Relaxed structures from a DFT study of these cases:
- HfCl4 adsorbed on a full inhibitor layer of acetylacetone (enol) (bound by Hacac → C5H7O2* + ½ H2; 2.7 per nm²) on bare Co(0001)
- the reaction [C5H7O2]* + HfCl4 → Cl* + [C5H7O2]HfCl3* at a full inhibitor layer of acetylacetone (enol) (bound by Hacac → C5H7O2* + ½ H2; 2.7 per nm²) on bare Co(0001)
- the reaction HfCl4 → HfCl3* + Cl* at a full inhibitor layer of acetylacetone (enol) (bound by Hacac → C5H7O2* + ½ H2; 2.7 per nm²) on bare Co(0001)
- HfCl4 adsorbed on a full inhibitor layer of acetylacetone (enol) (bound by Hacac → C5H7O2* + ½ H2; 2.7 per nm²), less one molecule per cell, on bare Co(0001)
- the reaction [C5H7O2]* + HfCl4 → Cl* + [C5H7O2]HfCl3* at a full inhibitor layer of acetylacetone (enol) (bound by Hacac → C5H7O2* + ½ H2; 2.7 per nm²), less one molecule per cell, on bare Co(0001)
- the reaction HfCl4 → HfCl3* + Cl* at a full inhibitor layer of acetylacetone (enol) (bound by Hacac → C5H7O2* + ½ H2; 2.7 per nm²), less one molecule per cell, on bare Co(0001)

They can include metastable forms and reference structures, such as a clean host or a free molecule. Learned potentials proposed many of the starting structures, and made any amorphous part.

A slab (C20Cl4Co112H28HfO8, net moment 200.4 μB), relaxed in r2SCAN+rVV10 with the first 56 atoms held:
173
Lattice="13.0347 0 0 -6.5174 11.2884 0 0 0 27.5" pbc="T T F"
Co 3.724 0.537 6
Co 10.242 0.537 6
Co -0.466 1.344 6
Co 6.052 1.344 6
Co 1.862 2.15 6
Co 8.38 2.15 6
Co 4.19 2.957 6
Co 10.707 2.957 6
Co 0 3.763 6
Co 6.517 3.763 6
Co 2.328 4.569 6
Co 8.845 4.569 6
Co -1.862 5.375 6
Co 4.655 5.375 6
Co 0.465 6.182 6
Co 6.983 6.182 6
Co -3.724 6.988 6
Co 2.793 6.988 6
Co -1.397 7.794 6
Co 5.121 7.794 6
Co 0.931 8.601 6
Co 7.448 8.601 6
Co -3.259 9.407 6
Co 3.259 9.407 6
Co -0.931 10.213 6
Co 5.586 10.213 6
Co -5.121 11.02 6
Co 1.397 11.02 6
Co 5.121 0.269 8.001
Co 11.638 0.269 8.001
Co 0.931 1.075 8.001
Co 7.448 1.075 8.001
Co 3.259 1.881 8.001
Co 9.776 1.881 8.001
Co -0.931 2.688 8.001
Co 5.586 2.688 8.001
Co 1.397 3.494 8.001
Co 7.914 3.494 8.001
Co 3.724 4.3 8.001
Co 10.242 4.3 8.001
Co -0.465 5.107 8.001
Co 6.052 5.107 8.001
Co 1.862 5.913 8.001
Co 8.38 5.913 8.001
Co -2.328 6.719 8.001
Co 4.19 6.719 8.001
Co 0 7.526 8.001
Co 6.517 7.526 8.001
Co -4.19 8.332 8.001
Co 2.328 8.332 8.001
Co -1.862 9.138 8.001
Co 4.655 9.138 8.001
Co 0.466 9.945 8.001
Co 6.983 9.945 8.001
Co -3.724 10.751 8.001
Co 2.793 10.751 8.001
Co -0.465 1.351 10.039
Co 6.06 1.365 10.048
Co 1.893 2.145 10.049
Co 0.004 3.776 10.049
Co -1.852 5.365 10.049
Co 6.996 6.184 10.038
Co -3.725 6.994 10.035
Co -1.363 7.793 10.041
Co -3.259 9.406 10.028
Co -0.913 10.238 10.045
Co -5.115 11.011 10.043
Co 1.4 11.015 10.028
Co 3.749 0.543 10.099
Co 10.24 0.572 10.066
Co 8.431 2.167 10.091
Co 4.217 2.944 10.132
Co 10.712 2.952 10.072
Co 6.526 3.739 10.057
Co 2.333 4.581 10.074
Co 8.868 4.575 10.066
Co 4.652 5.377 10.051
Co 0.494 6.201 10.111
Co 2.794 6.99 10.088
Co 5.118 7.798 10.055
Co 0.944 8.596 10.103
Co 7.436 8.596 10.07
Co 3.262 9.398 10.065
Co 5.603 10.207 10.053
Co 11.623 0.239 11.942
Co 0.873 1.044 11.938
Co 7.509 1.085 11.926
Co 6.04 5.081 11.912
Co -2.362 6.756 11.913
Co -1.877 9.156 11.903
Co 2.822 10.779 11.941
Co -0.907 2.683 12.001
Co 1.362 3.481 11.952
Co 7.897 3.489 12.013
Co 3.719 4.317 12.033
Co -0.478 5.123 11.985
Co 8.357 5.943 11.989
Co 4.209 6.688 12.027
Co 6.536 7.473 11.995
Co -4.188 8.344 11.973
Co 4.674 9.193 12.008
Co 7.035 9.946 12.045
Co 0.486 9.998 11.992
Co -3.735 10.715 11.99
Co 5.205 0.259 12.057
Co 3.166 1.856 12.11
Co 10.305 4.326 12.051
Co 1.918 5.876 12.129
Co -0.101 7.562 12.14
Co 2.383 8.336 12.07
Co 5.677 2.681 12.169
Co 9.803 1.883 12.252
O 8.629 4.659 13.537
O 5.199 7.976 13.529
O 3.374 0.377 13.588
O 3.808 3.056 13.585
O 0.191 6.128 13.609
O 0.728 8.786 13.563
Cl 0.697 2.253 13.866
C 4.649 0.213 13.978
C 5.491 1.388 13.992
C 10.508 3.224 13.959
C 9.898 4.535 13.991
C 2.358 7.083 13.99
C 6.46 7.789 13.956
C 1.958 8.474 14.014
C 7.383 8.936 14.002
C 4.998 2.744 14.124
C 1.422 5.984 14.116
H -4.624 8.594 14.181
C 9.804 1.99 14.33
H -1.507 3.227 14.335
H 6.422 1.219 14.507
H 7.789 2.706 14.479
H 3.303 6.9 14.493
H 6.188 5.785 14.611
H -2.916 6.589 14.564
H -2.002 9.444 14.603
H 2.441 10.449 14.645
C 7.086 10.065 14.816
O 10.607 1.078 14.913
C -2.658 5.591 14.933
C -1.541 10.384 14.922
C 8.497 2.118 15.049
C 6.648 6.704 14.962
C 2.569 9.42 14.989
H -0.465 10.231 14.971
O 5.889 10.482 14.979
H 2.515 4.444 15.147
H -1.58 5.536 15.07
H 7.703 6.512 15.145
H 3.632 9.196 15.105
H 8.1 1.128 15.266
C 5.351 3.554 15.332
H 0.761 4.34 15.312
H 4.875 4.53 15.263
C 1.6 5.027 15.253
H 6.42 3.681 15.482
H -3.917 10.246 15.452
H 1.664 0.466 15.557
C -4.887 10.67 15.662
H -3.141 5.445 15.907
H 6.179 7.016 15.905
H -1.898 10.632 15.929
H 8.674 2.6 16.02
H 2.08 9.315 15.965
H 4.948 3.046 16.216
H 1.657 5.595 16.188
Hf 11.341 0.153 16.487
H -5.163 10.438 16.698
Cl -0.357 1.839 17.388
Cl 9.306 0.308 17.718
Cl 5.389 9.418 17.7

A slab (C20Co112H28O8, net moment 200.5 μB), relaxed in r2SCAN+rVV10 with the first 56 atoms held:
168
Lattice="13.0347 0 0 -6.5174 11.2884 0 0 0 25" pbc="T T F"
Co 3.724 0.537 6
Co 10.242 0.537 6
Co -0.466 1.344 6
Co 6.052 1.344 6
Co 1.862 2.15 6
Co 8.38 2.15 6
Co 4.19 2.957 6
Co 10.707 2.957 6
Co 0 3.763 6
Co 6.517 3.763 6
Co 2.328 4.569 6
Co 8.845 4.569 6
Co -1.862 5.375 6
Co 4.655 5.375 6
Co 0.465 6.182 6
Co 6.983 6.182 6
Co -3.724 6.988 6
Co 2.793 6.988 6
Co -1.397 7.794 6
Co 5.121 7.794 6
Co 0.931 8.601 6
Co 7.448 8.601 6
Co -3.259 9.407 6
Co 3.259 9.407 6
Co -0.931 10.213 6
Co 5.586 10.213 6
Co -5.121 11.02 6
Co 1.397 11.02 6
Co 5.121 0.269 8.001
Co 11.638 0.269 8.001
Co 0.931 1.075 8.001
Co 7.448 1.075 8.001
Co 3.259 1.881 8.001
Co 9.776 1.881 8.001
Co -0.931 2.688 8.001
Co 5.586 2.688 8.001
Co 1.397 3.494 8.001
Co 7.914 3.494 8.001
Co 3.724 4.3 8.001
Co 10.242 4.3 8.001
Co -0.465 5.107 8.001
Co 6.052 5.107 8.001
Co 1.862 5.913 8.001
Co 8.38 5.913 8.001
Co -2.328 6.719 8.001
Co 4.19 6.719 8.001
Co 0 7.526 8.001
Co 6.517 7.526 8.001
Co -4.19 8.332 8.001
Co 2.328 8.332 8.001
Co -1.862 9.138 8.001
Co 4.655 9.138 8.001
Co 0.466 9.945 8.001
Co 6.983 9.945 8.001
Co -3.724 10.751 8.001
Co 2.793 10.751 8.001
Co 6.043 1.347 10.03
Co -0.48 1.354 10.034
Co 1.895 2.15 10.035
Co 8.392 2.165 10.049
Co 0.002 3.776 10.021
Co 6.523 3.751 10.043
Co 2.347 4.59 10.046
Co 4.657 5.375 10.039
Co -3.729 6.989 10.036
Co -1.366 7.8 10.045
Co -3.259 9.424 10.026
Co -5.115 11.011 10.046
Co 3.74 0.548 10.123
Co 10.248 0.542 10.059
Co 4.21 2.947 10.127
Co 10.699 2.972 10.055
Co 8.852 4.584 10.067
Co -1.853 5.372 10.054
Co 0.493 6.198 10.117
Co 6.995 6.204 10.071
Co 2.797 7.009 10.064
Co 5.14 7.803 10.085
Co 0.94 8.591 10.118
Co 7.428 8.612 10.085
Co 3.271 9.398 10.101
Co -0.916 10.237 10.06
Co 5.595 10.214 10.073
Co 1.415 11.003 10.05
Co 0.885 1.097 11.898
Co 7.456 1.071 11.903
Co 1.361 3.508 11.891
Co 6.055 5.093 11.916
Co -2.361 6.752 11.918
Co -4.172 8.321 11.932
Co -1.891 9.157 11.914
Co 11.684 0.269 12.006
Co 9.736 1.901 12.015
Co -0.919 2.719 11.965
Co 7.903 3.487 12.004
Co 3.721 4.299 12.025
Co 10.295 4.327 12.047
Co -0.483 5.118 12.01
Co 8.37 5.923 12.031
Co 4.221 6.675 11.973
Co 4.694 9.138 12.039
Co 0.481 9.988 12.014
Co -3.747 10.732 12.016
Co 2.815 10.737 12.018
Co 5.187 0.267 12.091
Co 3.122 1.904 12.147
Co 5.674 2.675 12.092
Co 1.94 5.875 12.071
Co 6.565 7.516 12.112
Co 2.384 8.317 12.104
Co 7.011 9.997 12.061
Co -0.113 7.553 12.16
O 10.394 0.503 13.538
O 3.34 0.457 13.621
O 3.74 3.155 13.645
O 8.788 4.417 13.614
O 0.055 6.116 13.636
O 0.763 8.738 13.586
O 5.372 8.073 13.682
C 10.638 2.879 13.783
C 4.616 0.33 14.031
C 5.457 1.505 14.025
C 9.866 1.66 13.984
H -1.32 2.793 14.031
C 5.014 2.882 13.999
C 10.062 4.206 14.018
C 1.328 5.851 13.999
C 2.291 6.934 13.998
C 1.946 8.337 14.084
C 6.629 8.299 14.073
C 7.124 9.681 14.108
H -4.84 9.72 14.33
H 0.886 1.17 14.386
H 6.41 1.362 14.516
H 3.236 6.696 14.479
H 0.976 3.822 14.607
H 5.331 4.884 14.642
H -2.072 9.566 14.619
H -2.625 6.179 14.769
H 6.99 6.281 14.773
H 8.157 0.745 14.878
C 5.621 3.876 14.947
H 2.546 10.23 14.863
H 6.709 3.818 14.96
C 1.492 4.718 14.967
C 7.217 7.311 15.042
C -1.622 10.495 14.982
C 6.411 10.625 15.002
C 8.868 1.544 15.084
H 2.538 4.468 15.12
C -2.453 5.139 15.057
H 8.3 7.428 15.098
C 2.576 9.179 15.133
H -0.552 10.331 15.103
H 8.342 2.483 15.242
H -1.387 4.997 15.218
C 0.599 0.642 15.303
H 3.618 8.914 15.29
O 5.352 10.36 15.55
H 1.53 0.446 15.841
H -0.049 1.272 15.91
H 1.046 5.012 15.926
H 9.407 1.279 16.002
H 5.242 3.701 15.962
H 10.05 4.947 15.998
H 6.794 7.53 16.032
H -2.061 10.732 15.959
H 2.025 9.039 16.074

A slab (C15Cl4Co112H21HfO6, net moment 200.4 μB), relaxed in r2SCAN+rVV10 with the first 56 atoms held:
159
Lattice="13.0347 0 0 -6.5174 11.2884 0 0 0 22.5" pbc="T T F"
Co 3.724 0.537 6
Co 10.242 0.537 6
Co -0.466 1.344 6
Co 6.052 1.344 6
Co 1.862 2.15 6
Co 8.38 2.15 6
Co 4.19 2.957 6
Co 10.707 2.957 6
Co 0 3.763 6
Co 6.517 3.763 6
Co 2.328 4.569 6
Co 8.845 4.569 6
Co -1.862 5.375 6
Co 4.655 5.375 6
Co 0.465 6.182 6
Co 6.983 6.182 6
Co -3.724 6.988 6
Co 2.793 6.988 6
Co -1.397 7.794 6
Co 5.121 7.794 6
Co 0.931 8.601 6
Co 7.448 8.601 6
Co -3.259 9.407 6
Co 3.259 9.407 6
Co -0.931 10.213 6
Co 5.586 10.213 6
Co -5.121 11.02 6
Co 1.397 11.02 6
Co 5.121 0.269 8.001
Co 11.638 0.269 8.001
Co 0.931 1.075 8.001
Co 7.448 1.075 8.001
Co 3.259 1.881 8.001
Co 9.776 1.881 8.001
Co -0.931 2.688 8.001
Co 5.586 2.688 8.001
Co 1.397 3.494 8.001
Co 7.914 3.494 8.001
Co 3.724 4.3 8.001
Co 10.242 4.3 8.001
Co -0.465 5.107 8.001
Co 6.052 5.107 8.001
Co 1.862 5.913 8.001
Co 8.38 5.913 8.001
Co -2.328 6.719 8.001
Co 4.19 6.719 8.001
Co 0 7.526 8.001
Co 6.517 7.526 8.001
Co -4.19 8.332 8.001
Co 2.328 8.332 8.001
Co -1.862 9.138 8.001
Co 4.655 9.138 8.001
Co 0.466 9.945 8.001
Co 6.983 9.945 8.001
Co -3.724 10.751 8.001
Co 2.793 10.751 8.001
Co 10.262 0.535 10.038
Co 1.897 2.151 10.043
Co 8.395 2.154 10.037
Co 8.843 4.566 10.031
Co 4.652 5.378 10.043
Co 6.98 6.216 10.031
Co -3.697 6.992 10.039
Co -1.385 7.784 10.038
Co -3.26 9.429 10.018
Co -0.915 10.231 10.046
Co 1.403 11.016 10.032
Co 3.746 0.55 10.104
Co -0.476 1.369 10.074
Co 6.049 1.359 10.063
Co 4.21 2.942 10.115
Co 10.74 2.974 10.079
Co 6.517 3.74 10.061
Co -0.009 3.763 10.06
Co 2.346 4.582 10.058
Co -1.848 5.387 10.082
Co 0.518 6.183 10.092
Co 2.806 6.994 10.08
Co 5.128 7.82 10.104
Co 0.956 8.601 10.062
Co 7.438 8.613 10.055
Co 3.274 9.387 10.09
Co 5.592 10.215 10.118
Co -5.123 11.016 10.052
Co 0.913 1.107 11.914
Co 7.478 1.066 11.939
Co 9.773 1.87 11.927
Co 1.384 3.517 11.916
Co 6.095 5.093 11.909
Co 8.372 5.911 11.897
Co -4.176 8.346 11.919
Co -1.884 9.151 11.887
Co 2.777 10.762 11.925
Co 11.618 0.315 12.032
Co 7.94 3.486 11.995
Co 3.761 4.312 12
Co 10.21 4.302 11.996
Co -0.453 5.151 12.009
Co 4.227 6.669 12.005
Co -0.078 7.516 11.974
Co 0.47 9.964 12.001
Co -3.731 10.739 11.998
Co 5.2 0.23 12.067
Co 3.17 1.882 12.136
Co -0.929 2.711 12.113
Co 5.68 2.689 12.15
Co 1.936 5.856 12.119
Co -2.378 6.744 12.06
Co 6.591 7.523 12.062
Co 2.331 8.295 12.078
Co 7.058 9.98 12.081
Co 4.587 9.169 12.153
O 0.609 8.584 13.519
O 3.431 0.411 13.611
O 4.019 3.031 13.567
O 5.04 7.727 13.587
O 5.392 10.437 13.63
C 5.638 1.297 13.927
C 4.701 0.181 13.991
C 6.302 7.642 14.039
C 7.118 8.825 14.032
C 5.182 2.664 14.12
O 0.022 5.728 14.076
C 1.403 5.655 14.064
C 2.192 6.874 14.065
C 1.797 8.253 14.06
C 6.644 10.182 14.053
Cl 8.946 3.96 14.191
H 6.584 1.093 14.429
Cl -2.791 7.131 14.409
H 0.882 0.86 14.548
Cl -1.065 2.52 14.537
Hf -1.72 4.883 14.475
H 6.341 5.573 14.493
H 3.174 6.728 14.501
H -4.941 8.687 14.486
H 1.563 3.571 14.63
H -2.159 9.498 14.748
H 2.247 10.253 14.667
C 1.887 4.556 14.973
H 2.969 4.551 15.04
C 6.626 6.516 14.955
C 2.392 9.23 15.025
C -1.608 10.399 15.01
C -5.744 11.156 14.986
H -0.554 10.147 15.106
H 7.69 6.479 15.181
H 3.459 9.052 15.151
H -4.758 10.805 15.28
C 5.585 3.37 15.373
H 5.162 4.368 15.408
H 6.667 3.419 15.489
H 6.069 6.634 15.894
H -6.377 11.256 15.875
H 1.457 4.725 15.968
H 1.9 9.125 16
H -1.977 10.755 15.981
H 5.182 2.805 16.222
Cl -1.697 4.95 16.861

A slab (C15Cl4Co112H21HfO6, net moment 200.6 μB), relaxed in r2SCAN+rVV10 with the first 56 atoms held:
159
Lattice="13.0347 0 0 -6.5174 11.2884 0 0 0 22.5" pbc="T T F"
Co 3.724 0.537 6
Co 10.242 0.537 6
Co -0.466 1.344 6
Co 6.052 1.344 6
Co 1.862 2.15 6
Co 8.38 2.15 6
Co 4.19 2.957 6
Co 10.707 2.957 6
Co 0 3.763 6
Co 6.517 3.763 6
Co 2.328 4.569 6
Co 8.845 4.569 6
Co -1.862 5.375 6
Co 4.655 5.375 6
Co 0.465 6.182 6
Co 6.983 6.182 6
Co -3.724 6.988 6
Co 2.793 6.988 6
Co -1.397 7.794 6
Co 5.121 7.794 6
Co 0.931 8.601 6
Co 7.448 8.601 6
Co -3.259 9.407 6
Co 3.259 9.407 6
Co -0.931 10.213 6
Co 5.586 10.213 6
Co -5.121 11.02 6
Co 1.397 11.02 6
Co 5.121 0.269 8.001
Co 11.638 0.269 8.001
Co 0.931 1.075 8.001
Co 7.448 1.075 8.001
Co 3.259 1.881 8.001
Co 9.776 1.881 8.001
Co -0.931 2.688 8.001
Co 5.586 2.688 8.001
Co 1.397 3.494 8.001
Co 7.914 3.494 8.001
Co 3.724 4.3 8.001
Co 10.242 4.3 8.001
Co -0.465 5.107 8.001
Co 6.052 5.107 8.001
Co 1.862 5.913 8.001
Co 8.38 5.913 8.001
Co -2.328 6.719 8.001
Co 4.19 6.719 8.001
Co 0 7.526 8.001
Co 6.517 7.526 8.001
Co -4.19 8.332 8.001
Co 2.328 8.332 8.001
Co -1.862 9.138 8.001
Co 4.655 9.138 8.001
Co 0.466 9.945 8.001
Co 6.983 9.945 8.001
Co -3.724 10.751 8.001
Co 2.793 10.751 8.001
Co 10.261 0.533 10.036
Co -0.467 1.342 10.027
Co 8.391 2.145 10.027
Co 1.894 2.151 10.049
Co 10.71 2.971 10.037
Co 6.51 3.748 10.042
Co 0.008 3.777 10.022
Co 8.863 4.572 10.044
Co 4.655 5.389 10.05
Co 6.992 6.214 10.043
Co -3.704 6.999 10.033
Co -3.256 9.429 10.021
Co -0.919 10.233 10.049
Co 1.398 11.01 10.036
Co 3.749 0.554 10.114
Co 6.049 1.359 10.062
Co 4.204 2.946 10.111
Co 2.345 4.587 10.064
Co -1.839 5.367 10.094
Co 0.502 6.193 10.137
Co 2.802 6.995 10.083
Co -1.374 7.783 10.059
Co 5.123 7.819 10.099
Co 0.946 8.596 10.089
Co 7.432 8.613 10.068
Co 3.274 9.388 10.092
Co 5.603 10.211 10.136
Co -5.113 11.019 10.052
Co 0.887 1.105 11.916
Co 7.493 1.075 11.949
Co 9.776 1.904 11.94
Co -0.938 2.71 11.923
Co 1.367 3.511 11.92
Co 7.933 3.487 11.929
Co 6.108 5.088 11.914
Co 8.377 5.905 11.938
Co -4.173 8.346 11.916
Co -1.888 9.135 11.907
Co 2.773 10.772 11.922
Co 11.583 0.332 12.035
Co 3.759 4.32 11.997
Co 10.237 4.287 12.043
Co -0.438 5.11 12.026
Co -2.376 6.708 11.992
Co 4.244 6.679 12.012
Co 0.476 9.959 12.006
Co -3.731 10.742 12.006
Co 5.21 0.227 12.07
Co 3.158 1.886 12.143
Co 5.677 2.672 12.116
Co 1.929 5.872 12.118
Co -0.113 7.504 12.117
Co 6.584 7.533 12.064
Co 2.348 8.29 12.074
Co 7.074 9.992 12.091
Co 4.601 9.195 12.17
O 3.371 0.43 13.624
O 4.051 3.043 13.555
O 5.196 7.799 13.594
O 0.689 8.673 13.555
O 5.092 10.554 13.69
C 4.643 0.177 14.001
C 5.591 1.268 14.014
C 1.343 5.779 14.015
C 5.232 2.666 14.073
Cl -3.06 5.439 14.125
O -0.054 6.024 14.103
C 2.24 6.928 14.051
C 6.435 7.935 14.091
C 1.887 8.32 14.068
C 6.375 10.49 14.076
C 7.043 9.241 14.153
H 0.023 1.31 14.445
H 6.538 1.034 14.496
H 1.207 3.689 14.536
H 3.209 6.722 14.495
H -2.193 9.412 14.499
H 6.85 5.898 14.602
H -5.014 9.262 14.626
H 2.438 10.308 14.63
H 2.808 4.398 14.77
C 0.361 0.365 14.88
C 1.743 4.591 14.853
H 5.499 4.573 14.948
C -1.693 10.294 14.909
H 1.448 0.364 14.954
C 6.91 6.888 15.044
C 2.515 9.287 15.014
C 5.803 3.545 15.134
H -0.642 10.059 15.069
H 6.891 3.482 15.172
H 3.566 9.055 15.174
H 7.941 7.071 15.341
Hf -1.197 6.067 15.766
H -0.065 0.297 15.888
H 1.51 4.777 15.908
H 6.283 6.917 15.945
H -2.16 10.513 15.876
H 1.989 9.23 15.974
H 5.406 3.241 16.11
Cl -2.821 7.577 16.601
Cl -1.308 3.989 16.795
Cl 0.523 7.081 17.025

A slab (C15Cl4Co112H21HfO6, net moment 200.3 μB), relaxed in r2SCAN+rVV10 with the first 56 atoms held:
159
Lattice="13.0347 0 0 -6.5174 11.2884 0 0 0 22.5" pbc="T T F"
Co 3.724 0.537 6
Co 10.242 0.537 6
Co -0.466 1.344 6
Co 6.052 1.344 6
Co 1.862 2.15 6
Co 8.38 2.15 6
Co 4.19 2.957 6
Co 10.707 2.957 6
Co 0 3.763 6
Co 6.517 3.763 6
Co 2.328 4.569 6
Co 8.845 4.569 6
Co -1.862 5.375 6
Co 4.655 5.375 6
Co 0.465 6.182 6
Co 6.983 6.182 6
Co -3.724 6.988 6
Co 2.793 6.988 6
Co -1.397 7.794 6
Co 5.121 7.794 6
Co 0.931 8.601 6
Co 7.448 8.601 6
Co -3.259 9.407 6
Co 3.259 9.407 6
Co -0.931 10.213 6
Co 5.586 10.213 6
Co -5.121 11.02 6
Co 1.397 11.02 6
Co 5.121 0.269 8.001
Co 11.638 0.269 8.001
Co 0.931 1.075 8.001
Co 7.448 1.075 8.001
Co 3.259 1.881 8.001
Co 9.776 1.881 8.001
Co -0.931 2.688 8.001
Co 5.586 2.688 8.001
Co 1.397 3.494 8.001
Co 7.914 3.494 8.001
Co 3.724 4.3 8.001
Co 10.242 4.3 8.001
Co -0.465 5.107 8.001
Co 6.052 5.107 8.001
Co 1.862 5.913 8.001
Co 8.38 5.913 8.001
Co -2.328 6.719 8.001
Co 4.19 6.719 8.001
Co 0 7.526 8.001
Co 6.517 7.526 8.001
Co -4.19 8.332 8.001
Co 2.328 8.332 8.001
Co -1.862 9.138 8.001
Co 4.655 9.138 8.001
Co 0.466 9.945 8.001
Co 6.983 9.945 8.001
Co -3.724 10.751 8.001
Co 2.793 10.751 8.001
Co 8.378 2.161 10.041
Co 6.516 3.742 10.049
Co 2.324 4.611 10.041
Co 8.838 4.56 10.049
Co 4.68 5.405 10.029
Co 6.992 6.196 10.031
Co 0.933 8.593 10.038
Co 7.453 8.593 10.029
Co -3.271 9.435 10.016
Co -0.931 10.236 10.018
Co 1.428 11.018 10.03
Co 10.242 0.537 10.052
Co 3.718 0.581 10.145
Co 6.038 1.334 10.073
Co -0.438 1.367 10.064
Co 1.881 2.17 10.068
Co 4.199 2.963 10.067
Co 10.738 2.959 10.07
Co -0.026 3.769 10.062
Co -1.856 5.384 10.098
Co 0.492 6.194 10.116
Co -3.692 6.98 10.058
Co 2.818 6.984 10.065
Co -1.39 7.775 10.066
Co 5.125 7.818 10.101
Co 3.275 9.412 10.115
Co 5.587 10.206 10.052
Co -5.097 11.039 10.054
Co 11.685 0.294 11.922
Co 7.456 1.06 11.929
Co 9.773 1.866 11.929
Co 1.398 3.569 11.9
Co 3.741 4.359 11.907
Co 6.065 5.066 11.923
Co 8.353 5.91 11.927
Co -4.201 8.33 11.922
Co 2.307 8.267 11.943
Co -1.874 9.142 11.894
Co 0.487 9.974 11.908
Co 7.02 9.96 11.917
Co 0.992 1.077 12.023
Co 7.897 3.466 12.018
Co 10.195 4.279 12
Co -0.46 5.145 12.027
Co 4.23 6.694 12.048
Co 6.571 7.512 12.011
Co -0.035 7.604 12.021
Co 5.14 0.203 12.094
Co -0.923 2.678 12.089
Co 5.565 2.667 12.067
Co -2.378 6.723 12.101
Co -3.671 10.695 12.085
Co 2.796 10.771 12.087
Co 3.24 1.988 12.177
Co 1.903 5.927 12.198
Co 4.696 9.193 12.159
O 5.293 7.809 13.566
O 2.042 1.255 13.715
O 3.633 9.955 13.733
O 4.608 2.163 13.751
C 2.535 0.038 13.999
C 4.974 0.895 14.007
C 1.44 5.373 14.033
O 0.1 8.112 13.999
C -2.539 11.113 13.959
C 2.026 6.738 14.093
Cl 8.895 3.796 14.222
O 0.066 5.3 14.171
H -2.214 10.186 14.427
Cl -0.994 2.302 14.476
Hf -1.751 4.68 14.493
Cl -2.763 6.98 14.475
H 1.785 3.3 14.562
H 2.987 6.724 14.604
C 1.098 7.722 14.635
H -5.856 10.499 14.623
H 6.958 1.385 14.661
H 3.211 4.339 14.696
C 2.129 4.299 14.834
C 6.133 0.73 14.95
C 5.427 7.963 14.857
C -4.81 10.498 14.942
H -4.446 9.472 14.996
C 3.894 9.922 14.986
H -0.042 10.982 14.953
H 7.347 7.099 15.11
H 6.022 5.971 15.275
C 6.336 6.991 15.521
C 4.769 8.969 15.548
H 10.168 0.654 15.55
H 2.173 11.002 15.592
C 3.239 10.965 15.824
H 1.894 4.449 15.897
H -4.766 10.945 15.943
H 5.817 1.005 15.964
C 1.232 8.122 16.069
H 0.714 9.06 16.264
H 2.271 8.171 16.389
H 6.367 7.12 16.601
H 4.944 9.032 16.614
H 0.739 7.338 16.658
Cl -1.781 4.692 16.884
H 3.385 10.8 16.889
